Relaxed structures from a DFT study of Hf(MeCp)2Me(OMe) adsorbed on bare Co(0001)

They can include metastable forms and reference structures, such as a clean host or a free molecule. Learned potentials proposed many of the starting structures, and made any amorphous part.

The free adsorbate (C14H20HfO), relaxed in vdW-DF2:
36
C14H20HfO
Hf 0.219 -0.271 -0.113
C -1.256 -1.299 -1.961
C -1.853 -1.762 -0.75
C -3.226 -1.408 -0.237
C -0.917 -2.625 -0.125
C 0.234 -2.741 -0.968
C 0.017 -1.936 -2.11
H -1.722 -0.636 -2.675
H -3.244 -1.378 0.854
H -3.963 -2.148 -0.565
H -3.55 -0.433 -0.607
H -1.052 -3.113 0.828
H 1.11 -3.335 -0.762
H 0.693 -1.811 -2.941
C 0.596 2.199 -0.843
C 1.598 1.961 0.142
C 1.732 2.65 1.478
C 2.488 0.984 -0.395
C 2.043 0.626 -1.697
C 0.862 1.375 -1.974
H -0.235 2.881 -0.741
H 2.467 3.459 1.424
H 2.065 1.958 2.255
H 0.786 3.088 1.799
H 3.355 0.587 0.108
H 2.523 -0.076 -2.359
H 0.286 1.344 -2.885
C 1.552 -1.235 1.493
H 1.932 -0.479 2.19
H 0.97 -1.954 2.079
H 2.42 -1.769 1.09
C -1.813 1.499 1.819
O -1.1 0.489 1.125
H -1.51 1.514 2.871
H -2.889 1.305 1.769
H -1.62 2.488 1.386

A slab (C14Co112H20HfO, net moment 184.5 μB), relaxed in rev-vdW-DF2 with the first 56 atoms held:
148
Lattice="13.0856 0 0 -6.5428 11.3324 0 0 0 30.117" pbc="T T F"
Co 3.738 0.539 5.019
Co 10.282 0.539 5.019
Co -0.468 1.349 5.019
Co 6.076 1.349 5.019
Co 1.869 2.158 5.019
Co 8.413 2.158 5.019
Co 4.206 2.969 5.019
Co 10.749 2.969 5.019
Co 0 3.778 5.019
Co 6.542 3.778 5.019
Co 2.337 4.587 5.019
Co 8.879 4.587 5.019
Co -1.869 5.396 5.019
Co 4.673 5.396 5.019
Co 0.468 6.206 5.019
Co 7.01 6.206 5.019
Co -3.739 7.015 5.019
Co 2.804 7.015 5.019
Co -1.402 7.824 5.019
Co 5.141 7.824 5.019
Co 0.935 8.634 5.019
Co 7.477 8.634 5.019
Co -3.272 9.444 5.019
Co 3.272 9.444 5.019
Co -0.935 10.253 5.019
Co 5.608 10.253 5.019
Co -5.141 11.063 5.019
Co 1.402 11.063 5.019
Co 5.141 0.27 7.028
Co 11.683 0.27 7.028
Co 0.935 1.079 7.028
Co 7.477 1.079 7.028
Co 3.272 1.888 7.028
Co 9.814 1.888 7.028
Co -0.935 2.698 7.028
Co 5.608 2.698 7.028
Co 1.402 3.508 7.028
Co 7.945 3.508 7.028
Co 3.738 4.317 7.028
Co 10.282 4.317 7.028
Co -0.468 5.127 7.028
Co 6.076 5.127 7.028
Co 1.869 5.936 7.028
Co 8.413 5.936 7.028
Co -2.337 6.745 7.028
Co 4.206 6.745 7.028
Co 0 7.555 7.028
Co 6.542 7.555 7.028
Co -4.206 8.364 7.028
Co 2.337 8.364 7.028
Co -1.869 9.174 7.028
Co 4.673 9.174 7.028
Co 0.468 9.984 7.028
Co 7.01 9.984 7.028
Co -3.739 10.793 7.028
Co 2.804 10.793 7.028
Co 3.74 0.547 9.067
Co 10.285 0.545 9.064
Co -0.464 1.35 9.061
Co 6.071 1.36 9.077
Co 1.876 2.163 9.067
Co 8.42 2.163 9.055
Co 4.226 2.983 9.121
Co 10.757 2.972 9.065
Co 0.015 3.778 9.069
Co 6.532 3.763 9.088
Co 2.351 4.572 9.116
Co 8.882 4.594 9.07
Co -1.858 5.397 9.068
Co 4.658 5.384 9.094
Co 0.488 6.205 9.076
Co 7.017 6.22 9.064
Co -3.73 7.012 9.078
Co 2.819 7.014 9.075
Co -1.395 7.82 9.073
Co 5.15 7.825 9.086
Co 0.94 8.632 9.067
Co 7.483 8.629 9.076
Co -3.266 9.441 9.071
Co 3.282 9.448 9.064
Co -0.93 10.246 9.062
Co 5.611 10.254 9.065
Co -5.133 11.06 9.059
Co 1.405 11.059 9.059
Co 5.137 0.233 10.983
Co 11.681 0.282 11.001
Co 0.919 1.053 10.989
Co 7.504 1.064 10.974
Co 3.266 1.872 11.005
Co 9.814 1.896 11.006
Co -0.949 2.695 11.003
Co 7.966 3.516 11.003
Co 10.288 4.32 11.003
Co -0.474 5.134 10.998
Co 6.11 5.134 10.987
Co 8.401 5.933 11.033
Co 1.894 5.976 11.024
Co -2.335 6.743 11.019
Co -0.003 7.559 11.015
Co -4.197 8.359 11.014
Co 2.318 8.393 10.986
Co -1.867 9.162 11.019
Co 4.668 9.211 11.039
Co 0.469 9.983 11.008
Co 7.034 10.001 10.988
Co -3.732 10.782 11.009
Co 2.807 10.806 11.003
Co 5.63 2.65 11.132
Co 1.384 3.457 11.058
Co 4.254 6.778 11.055
Co 6.553 7.561 11.077
Co 3.732 4.354 11.184
C 5.121 8.016 12.671
H 1.084 3.679 12.754
C 2.23 3.692 12.938
H 2.248 5.915 12.946
C 2.884 4.989 13.009
H 4.79 9.035 13.015
H 6.145 7.886 13.089
O 5.85 2.442 13.246
H 4.454 7.296 13.183
Hf 6.044 4.394 13.404
H 5.068 0.56 13.583
H 2.593 0.773 13.631
H 9.024 2.419 13.567
H 9.07 5.478 13.605
H 6.845 0.692 13.749
C 5.888 1.206 13.941
C 2.686 2.89 14.057
C 3.827 4.936 14.147
H 1.119 1.442 14.325
C 8.272 5.191 14.289
C 2.22 1.508 14.37
C 8.966 2.701 14.635
H 7.198 7.124 14.621
H 3.984 5.84 14.744
C 3.58 3.655 14.785
C 7.286 6.062 14.83
C 8.093 3.895 14.857
H 5.766 1.379 15.023
H 9.997 2.914 14.958
H 8.606 1.829 15.199
H 2.55 1.19 15.369
H 4.065 3.318 15.703
C 6.973 3.977 15.728
C 6.48 5.311 15.72
H 6.578 3.153 16.32
H 5.649 5.687 16.311

A slab (C14Co112H20HfO, net moment 187.6 μB), relaxed in vdW-DF2 with the first 56 atoms held:
148
Lattice="13.4975 0 0 -6.7487 11.6892 0 0 0 31.065" pbc="T T F"
Co 3.856 0.556 5.177
Co 10.606 0.556 5.177
Co -0.483 1.392 5.177
Co 6.267 1.392 5.177
Co 1.928 2.226 5.177
Co 8.678 2.226 5.177
Co 4.339 3.062 5.177
Co 11.087 3.062 5.177
Co 0 3.897 5.177
Co 6.748 3.897 5.177
Co 2.411 4.731 5.177
Co 9.159 4.731 5.177
Co -1.928 5.566 5.177
Co 4.82 5.566 5.177
Co 0.482 6.402 5.177
Co 7.231 6.402 5.177
Co -3.856 7.236 5.177
Co 2.892 7.236 5.177
Co -1.447 8.071 5.177
Co 5.303 8.071 5.177
Co 0.964 8.906 5.177
Co 7.712 8.906 5.177
Co -3.375 9.741 5.177
Co 3.375 9.741 5.177
Co -0.964 10.576 5.177
Co 5.784 10.576 5.177
Co -5.303 11.411 5.177
Co 1.447 11.411 5.177
Co 5.303 0.279 7.249
Co 12.051 0.279 7.249
Co 0.964 1.113 7.249
Co 7.712 1.113 7.249
Co 3.375 1.948 7.249
Co 10.123 1.948 7.249
Co -0.964 2.783 7.249
Co 5.784 2.783 7.249
Co 1.447 3.618 7.249
Co 8.195 3.618 7.249
Co 3.856 4.453 7.249
Co 10.606 4.453 7.249
Co -0.483 5.288 7.249
Co 6.267 5.288 7.249
Co 1.928 6.123 7.249
Co 8.677 6.123 7.249
Co -2.411 6.957 7.249
Co 4.339 6.957 7.249
Co 0 7.793 7.249
Co 6.748 7.793 7.249
Co -4.339 8.628 7.249
Co 2.411 8.628 7.249
Co -1.928 9.462 7.249
Co 4.82 9.462 7.249
Co 0.483 10.298 7.249
Co 7.231 10.298 7.249
Co -3.856 11.133 7.249
Co 2.892 11.133 7.249
Co 8.686 2.23 9.348
Co 7.235 6.402 9.346
Co 2.903 7.239 9.345
Co 1.454 11.408 9.35
Co 3.862 0.556 9.355
Co 10.613 0.561 9.353
Co -0.472 1.388 9.357
Co 6.266 1.412 9.386
Co 1.937 2.225 9.359
Co 4.366 3.069 9.407
Co 11.099 3.063 9.354
Co 0.014 3.893 9.362
Co 6.734 3.891 9.4
Co 2.424 4.723 9.362
Co 9.165 4.736 9.35
Co -1.918 5.568 9.355
Co 4.829 5.562 9.368
Co 0.494 6.402 9.356
Co -3.846 7.237 9.361
Co -1.437 8.072 9.36
Co 5.306 8.098 9.381
Co 0.976 8.907 9.357
Co 7.725 8.908 9.352
Co -3.364 9.741 9.363
Co 3.409 9.74 9.379
Co -0.953 10.575 9.356
Co 5.779 10.56 9.378
Co -5.297 11.408 9.358
Co 5.304 0.252 11.34
Co 12.061 0.287 11.346
Co 7.741 1.099 11.333
Co 3.373 1.929 11.346
Co 10.13 1.956 11.349
Co 8.21 3.63 11.338
Co 10.617 4.455 11.341
Co -0.485 5.291 11.347
Co 1.934 6.134 11.329
Co 8.672 6.119 11.348
Co 4.366 6.964 11.34
Co 6.764 7.79 11.349
Co 2.411 8.638 11.334
Co 7.242 10.3 11.348
Co 2.897 11.14 11.346
Co 0.965 1.103 11.357
Co -0.963 2.782 11.356
Co 1.455 3.607 11.356
Co 3.858 4.473 11.401
Co 6.278 5.336 11.412
Co -2.403 6.958 11.357
Co 0.001 7.798 11.357
Co -4.329 8.628 11.355
Co -1.923 9.455 11.365
Co 0.487 10.297 11.358
Co -3.85 11.126 11.362
Co 5.805 2.764 11.521
Co 4.824 9.466 11.582
C 4.728 9.438 13.633
H 2.287 6.193 13.652
O 5.938 2.774 13.805
H 9.079 5.916 13.826
H 1.171 3.769 13.917
Hf 6.014 4.761 13.974
H 4.251 8.519 13.98
H 5.748 9.493 14.018
H 4.159 10.297 13.989
H 9.322 2.998 14.109
C 2.707 5.345 14.179
H 5.206 0.898 14.301
H 6.979 1.055 14.355
C 2.093 4.104 14.377
C 6.033 1.556 14.576
C 8.348 5.693 14.589
H 7.246 7.63 14.798
H 2.717 1.243 15.009
C 3.886 5.427 15.023
C 7.399 6.614 15.128
C 9.16 3.263 15.158
C 8.257 4.463 15.309
C 2.828 3.373 15.362
H 4.172 6.388 15.439
H 5.974 1.788 15.643
H 10.144 3.475 15.59
H 8.752 2.391 15.672
C 2.518 1.968 15.808
C 3.87 4.191 15.808
H 1.462 1.86 16.072
C 6.716 5.956 16.183
C 7.232 4.63 16.283
H 4.53 3.953 16.63
H 3.116 1.683 16.677
H 5.946 6.381 16.805
H 6.925 3.882 16.999
